Relaxed structures: Pnma YFeO3(110) on P42/mnm TiO2(101)

1 cell of YFeO3(110) on 2 of TiO2(101), with [001] along [10-1]; the film is strained by +3.9% and −2.5% in the plane and −0.6% along its normal. The learned potential PET-MAD placed the film on the substrate, for up to three pairs of terminations. DFT then relaxed up to 6 Å on each side of the interface, with the rest of the substrate held and the rest of the film rigid, and the same atoms of each slab alone.

The interface (20 Fe, 124 O, 32 Ti and 20 Y atoms), relaxed in r2SCAN+rVV10:
196
Lattice="0 5.4581 0 -9.175 0 0 0 0 56" pbc="T T F"
O -8.214 1.795 6.968
O -3.626 1.795 6.968
O -7.845 4.523 6.969
O -3.257 4.523 6.969
Ti -8.947 0.342 7.773
Ti -4.359 0.342 7.773
Ti -7.109 3.07 7.773
Ti -2.522 3.07 7.773
O -5.978 1.435 8.412
O -1.391 1.435 8.412
O -5.492 4.165 8.414
O -0.904 4.165 8.414
O -8.252 0.213 9.445
O -3.664 0.213 9.445
O -7.805 2.943 9.446
O -3.218 2.943 9.446
Ti -6.774 1.361 10.125
Ti -2.187 1.361 10.125
Ti -4.694 4.089 10.123
Ti -0.107 4.089 10.123
O -5.501 2.569 10.914
O -0.913 2.569 10.914
O -5.969 5.298 10.915
O -1.381 5.298 10.915
O -7.771 1.347 11.883
O -3.183 1.347 11.883
O -8.284 4.076 11.884
O -3.697 4.076 11.884
Ti -4.588 2.554 12.651
Ti 0 2.554 12.651
Ti -6.881 5.283 12.651
Ti -2.294 5.283 12.651
O -5.485 0.998 13.407
O -0.898 0.998 13.407
O -5.983 3.727 13.407
O -1.396 3.727 13.407
O -8.277 2.507 14.38
O -3.689 2.507 14.38
O -7.779 5.237 14.38
O -3.192 5.237 14.38
Ti -4.588 0.952 15.137
Ti 0 0.952 15.137
Ti -6.881 3.681 15.137
Ti -2.294 3.681 15.137
O -5.983 2.125 15.893
O -1.396 2.125 15.893
O -5.485 4.854 15.893
O -0.898 4.854 15.893
O -8.277 0.905 16.866
O -3.689 0.905 16.866
O -7.779 3.634 16.866
O -3.192 3.634 16.866
Ti -6.881 2.078 17.622
Ti -2.294 2.078 17.622
Ti -4.588 4.807 17.622
Ti 0 4.807 17.622
O -5.983 0.522 18.379
O -1.396 0.522 18.379
O -5.485 3.251 18.379
O -0.898 3.251 18.379
O -7.779 2.032 19.352
O -3.192 2.032 19.352
O -8.277 4.761 19.352
O -3.689 4.761 19.352
Ti -6.881 0.476 20.108
Ti -2.294 0.476 20.108
Ti -4.588 3.205 20.108
Ti 0 3.205 20.108
O -5.472 1.654 20.86
O -0.916 1.663 20.865
O -5.991 4.395 20.855
O -1.405 4.391 20.867
O -7.788 0.45 21.834
O -3.197 0.442 21.841
O -8.313 3.182 21.844
O -3.682 3.161 21.851
Ti -9.124 1.578 22.59
Ti -4.609 1.639 22.586
Ti -2.324 4.386 22.556
Ti -6.96 4.357 22.68
O -6.049 2.757 23.241
O -5.456 0.043 23.328
O -0.934 0.051 23.337
O -1.374 2.8 23.38
O -8.344 1.548 24.296
O -7.838 4.354 24.336
O -3.137 4.37 24.32
O -3.74 1.656 24.36
Ti -6.84 2.468 24.982
Ti -2.188 2.653 24.98
Ti -4.534 5.392 25.002
Ti -0.259 5.357 25.142
O -5.371 3.795 25.603
O -6.13 0.989 25.701
O -1.436 1.245 25.76
O -1.227 4.029 26.085
O -7.755 2.972 26.57
O -8.544 0.198 26.918
O -4.192 0.319 27.032
Y -6.566 4.74 27.106
Fe -8.091 1.79 27.904
Fe -3.559 4.41 28.046
O -2.532 2.923 28.386
Y -0.661 4.55 28.388
O -5.197 3.817 28.754
O -6.673 0.884 28.882
Y -4.585 1.65 29.013
O -0.277 1.283 29.137
O -7.893 3.602 29.072
O -2.778 0.149 29.359
Fe -1.839 1.976 30.026
Fe -6.494 4.583 30.089
O -0.96 3.622 30.641
Y -8.166 2.018 30.912
O -3.522 2.501 30.891
O -5.108 0.255 31.063
O -6.201 3.053 31.275
Y -3.127 4.695 31.448
O -7.801 5.304 31.355
O -1.235 0.881 31.645
Fe -4.849 1.914 32.226
Fe -0.256 4.671 32.242
O -8.494 2.998 32.897
Y -6.524 4.57 33.103
O -1.877 4.055 33.211
O -3.541 0.851 33.368
O -4.513 3.559 33.396
O -6.228 1.335 33.552
Y -1.524 1.85 33.666
O -8.788 0.254 33.879
Fe -7.812 1.918 34.502
Fe -3.223 4.65 34.502
O -6.836 3.585 35.125
Y -4.926 1.992 35.339
O -0.22 2.5 35.453
O -1.935 0.28 35.609
O -2.908 2.989 35.636
O -4.571 5.243 35.794
Y -9.099 4.725 35.902
O -7.133 0.843 36.108
Fe -1.606 1.919 36.736
Fe -6.193 4.651 36.737
O -5.256 2.998 37.364
Y -3.286 4.57 37.571
O -7.814 4.055 37.679
O -0.303 0.851 37.836
O -1.275 3.559 37.864
O -2.99 1.335 38.019
Y -7.462 1.85 38.133
O -5.551 0.254 38.347
Fe -4.574 1.918 38.969
Fe -9.16 4.65 38.97
O -3.598 3.585 39.593
Y -1.688 1.992 39.806
O -6.157 2.5 39.92
O -7.873 0.28 40.077
O -8.846 2.989 40.104
O -1.333 5.243 40.261
Y -5.861 4.725 40.37
O -3.895 0.843 40.576
Fe -7.543 1.919 41.203
Fe -2.955 4.651 41.204
O -2.018 2.998 41.832
Y -0.049 4.57 42.038
O -4.577 4.055 42.146
O -6.241 0.851 42.303
O -7.213 3.559 42.331
O -8.928 1.335 42.487
Y -4.224 1.85 42.601
O -2.313 0.254 42.814
Fe -1.337 1.918 43.437
Fe -5.923 4.65 43.438
O -0.364 3.586 44.084
Y -7.635 1.994 44.232
O -2.923 2.52 44.349
O -4.593 0.268 44.414
O -5.629 2.96 44.583
Y -2.612 4.722 44.826
O -7.257 5.237 44.791
O -0.637 0.865 44.974
Fe -4.287 1.825 45.577
Fe -8.882 4.728 45.688
O -7.975 3.023 46.313
O -2.964 0.842 46.625
O -1.289 4.156 46.633
Y -5.982 4.346 46.633
O -3.977 3.483 46.672
O -5.6 1.044 46.855
Y -1.026 1.906 46.97
O -8.41 0.474 47.387
Fe -7.171 1.796 47.575
Fe -2.718 4.317 47.93
O -6.189 2.975 48.518
Y -4.151 1.737 48.561
O -2.201 2.672 48.676
O -3.759 5.203 49.077

The strained slab of Pnma YFeO3(110) alone (20 Fe, 60 O and 20 Y atoms), relaxed in r2SCAN+rVV10:
100
Lattice="0 5.4581 0 -9.175 0 0 0 0 35.84" pbc="T T F"
O -6.933 2.517 6.666
O -8.56 5.454 7.08
O -4.608 0.279 7.225
Y -6.606 4.536 7.162
Fe -8.034 1.685 7.829
Fe -3.593 4.527 8.124
O -2.333 3.206 8.367
Y -0.576 4.68 8.776
O -5.173 3.785 8.859
O -6.787 0.759 9.055
Y -4.785 1.628 9.107
O -7.841 3.55 9.082
O -0.302 1.411 9.164
O -2.833 0.295 9.423
Fe -1.9 2.054 10.027
Fe -6.492 4.558 10.165
O -0.96 3.636 10.774
Y -8.196 2.001 10.946
O -3.543 2.561 10.921
O -5.122 0.254 11.169
O -6.217 3.023 11.342
O -7.831 5.278 11.415
Y -3.124 4.749 11.527
O -1.235 0.894 11.692
Fe -4.845 1.942 12.291
Fe -0.251 4.677 12.358
O -8.489 3.012 12.962
Y -6.519 4.585 13.169
O -1.872 4.069 13.277
O -3.536 0.866 13.434
O -4.508 3.573 13.462
O -6.223 1.35 13.617
Y -1.52 1.865 13.731
O -8.783 0.269 13.945
Fe -7.807 1.933 14.567
Fe -3.218 4.665 14.568
O -6.831 3.599 15.191
Y -4.921 2.006 15.404
O -0.215 2.515 15.518
O -1.931 0.295 15.675
O -2.904 3.003 15.702
O -4.566 5.257 15.86
Y -9.094 4.739 15.968
O -7.128 0.857 16.174
Fe -1.601 1.933 16.801
Fe -6.188 4.665 16.802
O -5.251 3.012 17.43
Y -3.281 4.585 17.636
O -7.809 4.069 17.744
O -0.298 0.866 17.902
O -1.271 3.573 17.929
O -2.986 1.35 18.085
Y -7.457 1.865 18.199
O -5.546 0.269 18.412
Fe -4.57 1.933 19.035
Fe -9.156 4.665 19.036
O -3.594 3.599 19.658
Y -1.684 2.006 19.872
O -6.153 2.515 19.986
O -7.868 0.295 20.142
O -8.841 3.003 20.169
O -1.329 5.257 20.327
Y -5.856 4.739 20.435
O -3.891 0.857 20.642
Fe -7.539 1.933 21.269
Fe -2.951 4.665 21.27
O -2.014 3.012 21.898
Y -0.044 4.585 22.104
O -4.572 4.069 22.212
O -6.236 0.866 22.369
O -7.208 3.573 22.397
O -8.923 1.35 22.552
Y -4.22 1.865 22.666
O -2.308 0.269 22.88
Fe -1.332 1.933 23.503
Fe -5.918 4.665 23.503
O -0.36 3.6 24.15
Y -7.63 2.008 24.297
O -2.918 2.535 24.415
O -4.589 0.283 24.48
O -5.624 2.975 24.649
Y -2.608 4.736 24.892
O -7.253 5.252 24.857
O -0.633 0.88 25.04
Fe -4.283 1.839 25.643
Fe -8.878 4.743 25.754
O -7.97 3.038 26.379
O -2.959 0.857 26.691
O -3.972 3.498 26.737
O -1.284 4.171 26.699
Y -5.977 4.36 26.699
O -5.595 1.059 26.921
Y -1.021 1.921 27.036
O -8.405 0.489 27.453
Fe -7.166 1.81 27.641
Fe -2.713 4.332 27.996
Y -4.147 1.752 28.626
O -6.185 2.99 28.584
O -2.196 2.687 28.742
O -3.754 5.218 29.143

The interface (20 Fe, 124 O, 32 Ti and 20 Y atoms), relaxed in r2SCAN+rVV10:
196
Lattice="0 5.4581 0 -9.175 0 0 0 0 56" pbc="T T F"
O -8.214 1.795 6.919
O -3.626 1.795 6.919
O -7.845 4.523 6.92
O -3.257 4.523 6.92
Ti -8.947 0.342 7.724
Ti -4.359 0.342 7.724
Ti -7.109 3.07 7.724
Ti -2.522 3.07 7.724
O -5.978 1.435 8.364
O -1.391 1.435 8.364
O -5.492 4.165 8.365
O -0.904 4.165 8.365
O -8.252 0.213 9.397
O -3.664 0.213 9.397
O -7.805 2.943 9.397
O -3.218 2.943 9.397
Ti -6.774 1.361 10.077
Ti -2.187 1.361 10.077
Ti -4.694 4.089 10.075
Ti -0.107 4.089 10.075
O -5.501 2.569 10.866
O -0.913 2.569 10.866
O -5.969 5.298 10.866
O -1.381 5.298 10.866
O -7.771 1.347 11.834
O -3.183 1.347 11.834
O -8.284 4.076 11.836
O -3.697 4.076 11.836
Ti -4.588 2.554 12.602
Ti 0 2.554 12.602
Ti -6.881 5.283 12.602
Ti -2.294 5.283 12.602
O -5.485 0.998 13.359
O -0.898 0.998 13.359
O -5.983 3.727 13.359
O -1.396 3.727 13.359
O -8.277 2.507 14.332
O -3.689 2.507 14.332
O -7.779 5.237 14.332
O -3.192 5.237 14.332
Ti -4.588 0.952 15.088
Ti 0 0.952 15.088
Ti -6.881 3.681 15.088
Ti -2.294 3.681 15.088
O -5.983 2.125 15.844
O -1.396 2.125 15.844
O -5.485 4.854 15.844
O -0.898 4.854 15.844
O -8.277 0.905 16.817
O -3.689 0.905 16.817
O -7.779 3.634 16.817
O -3.192 3.634 16.817
Ti -6.881 2.078 17.574
Ti -2.294 2.078 17.574
Ti -4.588 4.807 17.574
Ti 0 4.807 17.574
O -5.983 0.522 18.33
O -1.396 0.522 18.33
O -5.485 3.251 18.33
O -0.898 3.251 18.33
O -7.779 2.032 19.303
O -3.192 2.032 19.303
O -8.277 4.761 19.303
O -3.689 4.761 19.303
Ti -6.881 0.476 20.059
Ti -2.294 0.476 20.059
Ti -4.588 3.205 20.059
Ti 0 3.205 20.059
O -0.874 1.65 20.785
O -5.495 1.654 20.831
O -5.991 4.379 20.816
O -1.4 4.384 20.834
O -7.781 0.42 21.804
O -3.202 0.448 21.764
O -8.274 3.176 21.795
O -3.719 3.186 21.778
Ti -9.16 1.592 22.535
Ti -6.875 4.254 22.523
Ti -2.291 4.438 22.536
Ti -4.577 1.693 22.581
O -1.478 2.749 23.155
O -5.5 0.033 23.266
O -0.941 0.132 23.285
O -5.938 2.784 23.356
O -3.684 1.451 24.281
O -8.314 1.67 24.285
O -3.308 4.238 24.265
O -7.625 4.348 24.326
Ti -2.33 2.724 24.828
Ti -4.815 5.309 24.945
Ti -8.964 5.396 24.963
Ti -6.829 2.582 25.235
O -0.945 4.018 25.265
O -5.841 1.17 25.746
O -5.546 3.933 26.05
O -1.84 1.858 26.343
O -8.723 0.157 26.759
O -7.728 2.71 26.875
Y -0.573 3.715 27.338
O -2.671 4.601 27.456
Fe -6.307 3.626 27.933
Fe -2.13 0.868 27.958
Y -8.1 1.015 28.744
O -0.847 2.197 28.849
O -3.503 1.592 28.928
O -6.168 2.087 29.09
O -7.859 4.226 29.087
O -5.234 4.652 29.131
Y -3.208 3.747 29.427
O -1.149 5.104 29.459
Fe -4.876 0.94 30.039
Fe -0.22 3.58 30.328
O -8.378 1.988 30.842
Y -6.502 3.609 30.988
O -1.845 3.04 31.181
O -3.487 5.319 31.247
O -4.534 2.588 31.314
O -6.171 0.337 31.446
Y -1.495 0.842 31.497
O -8.733 4.723 31.772
Fe -7.768 0.954 32.42
Fe -3.214 3.667 32.423
O -6.85 2.596 33.027
Y -4.88 1.024 33.233
O -0.233 1.539 33.341
O -2.869 2.035 33.526
O -1.897 4.743 33.499
O -4.584 4.259 33.682
Y -9.056 3.744 33.796
O -7.145 5.34 34.01
Fe -1.579 0.944 34.633
Fe -6.168 3.676 34.632
O -5.192 2.009 35.255
Y -3.282 3.603 35.469
O -7.752 3.094 35.583
O -0.292 5.314 35.74
O -1.265 2.606 35.766
O -2.927 0.351 35.924
Y -7.455 0.869 36.032
O -5.489 4.752 36.239
Fe -4.549 0.944 36.867
Fe -9.137 3.675 36.866
O -3.612 2.596 37.495
Y -1.643 1.024 37.701
O -6.17 1.539 37.809
O -8.807 2.035 37.994
O -7.835 4.743 37.966
O -1.347 4.259 38.15
Y -5.818 3.744 38.264
O -3.907 5.34 38.477
Fe -7.517 0.944 39.1
Fe -2.931 3.676 39.099
O -1.955 2.009 39.723
Y -0.045 3.603 39.937
O -4.514 3.094 40.051
O -7.202 2.606 40.234
O -6.229 5.314 40.207
O -8.865 0.351 40.392
Y -4.218 0.869 40.5
O -2.252 4.752 40.706
Fe -1.312 0.944 41.335
Fe -5.9 3.675 41.334
O -0.375 2.596 41.962
Y -7.58 1.024 42.168
O -2.933 1.539 42.276
O -4.597 4.743 42.434
O -5.569 2.035 42.461
O -7.284 4.259 42.617
Y -2.581 3.744 42.731
O -0.669 5.34 42.945
Fe -4.279 0.944 43.568
Fe -8.868 3.676 43.567
O -7.916 2.048 44.146
Y -5.914 3.624 44.342
O -1.304 3.09 44.531
O -3.939 2.575 44.712
O -3.031 5.283 44.678
O -5.679 0.372 44.766
Y -1.039 0.87 44.898
O -8.239 4.818 45.083
Fe -7.283 1.007 45.663
Fe -2.654 3.602 45.937
O -6.356 2.654 46.306
Y -4.398 0.864 46.617
O -8.845 1.67 46.725
O -1.307 4.745 46.794
O -2.364 1.851 46.891
Y -8.419 3.865 47.1
O -4.079 4.213 47.137
O -6.698 5.423 47.221
Fe -1.087 0.88 47.807
Fe -5.502 3.337 47.906
O -4.981 1.674 48.589
O -7.117 3.33 48.89
Y -7.127 1.098 48.992
O -0.014 0.414 49.148

The strained slab of Pnma YFeO3(110) alone (20 Fe, 60 O and 20 Y atoms), relaxed in r2SCAN+rVV10:
100
Lattice="0 5.4581 0 -9.175 0 0 0 0 35.84" pbc="T T F"
O -7.545 2.97 6.788
Y -0.352 3.867 6.924
O -0.262 0.552 6.981
O -2.496 4.515 7.31
Fe -1.951 0.739 7.972
Fe -6.414 3.601 8.031
O -0.882 2.611 8.602
Y -8.231 1.15 8.74
O -3.457 1.532 8.762
O -5.162 4.603 9.022
O -6.214 2.06 9.121
O -7.875 4.378 9.077
Y -3.12 3.656 9.25
O -1.179 5.359 9.56
Fe -4.841 0.902 9.953
Fe -0.245 3.711 10.227
O -8.457 2.076 10.781
Y -6.486 3.618 10.987
O -1.861 3.086 11.086
O -4.52 2.57 11.247
O -3.544 5.335 11.209
O -6.19 0.349 11.385
Y -1.577 0.906 11.555
O -8.755 4.763 11.739
Fe -7.793 0.958 12.343
Fe -3.247 3.697 12.328
O -6.868 2.608 12.974
Y -4.898 1.035 13.181
O -0.251 1.551 13.289
O -1.915 4.755 13.446
O -2.887 2.047 13.473
O -4.602 4.27 13.629
Y -9.074 3.756 13.743
O -7.163 5.351 13.957
Fe -1.597 0.956 14.58
Fe -6.186 3.687 14.579
O -5.21 2.021 15.203
Y -3.3 3.614 15.416
O -7.769 3.105 15.53
O -1.283 2.617 15.714
O -0.31 5.325 15.687
O -2.945 0.363 15.871
Y -7.473 0.881 15.98
O -5.507 4.763 16.186
Fe -4.567 0.955 16.814
Fe -9.155 3.687 16.813
O -3.631 2.608 17.442
Y -1.661 1.035 17.648
O -6.188 1.551 17.756
O -8.825 2.047 17.941
O -7.853 4.755 17.913
O -1.365 4.27 18.097
Y -5.836 3.756 18.211
O -3.925 5.351 18.424
Fe -7.535 0.956 19.048
Fe -2.949 3.687 19.047
O -1.973 2.021 19.67
Y -0.063 3.614 19.884
O -4.532 3.105 19.998
O -7.22 2.617 20.181
O -6.247 5.325 20.154
O -8.883 0.363 20.339
Y -4.236 0.881 20.447
O -2.27 4.763 20.654
Fe -1.33 0.955 21.282
Fe -5.918 3.687 21.281
O -0.393 2.608 21.909
Y -7.598 1.035 22.116
O -2.951 1.551 22.224
O -5.587 2.047 22.409
O -4.615 4.755 22.381
O -7.302 4.27 22.564
Y -2.599 3.756 22.678
O -0.688 5.351 22.892
Fe -4.297 0.956 23.515
Fe -8.886 3.687 23.514
O -7.934 2.059 24.093
Y -5.932 3.636 24.289
O -1.322 3.101 24.478
O -3.049 5.295 24.625
O -5.697 0.384 24.713
O -3.957 2.586 24.66
Y -1.057 0.881 24.845
O -8.257 4.829 25.03
Fe -7.301 1.018 25.611
Fe -2.672 3.613 25.884
O -6.374 2.665 26.253
Y -4.416 0.876 26.564
O -8.863 1.682 26.672
O -1.325 4.756 26.741
O -2.382 1.862 26.838
Y -8.438 3.876 27.047
O -4.097 4.224 27.084
O -6.716 5.434 27.168
Fe -1.105 0.892 27.754
Fe -5.52 3.349 27.853
O -5 1.686 28.536
O -7.135 3.341 28.837
Y -7.145 1.109 28.939
O -0.032 0.425 29.095
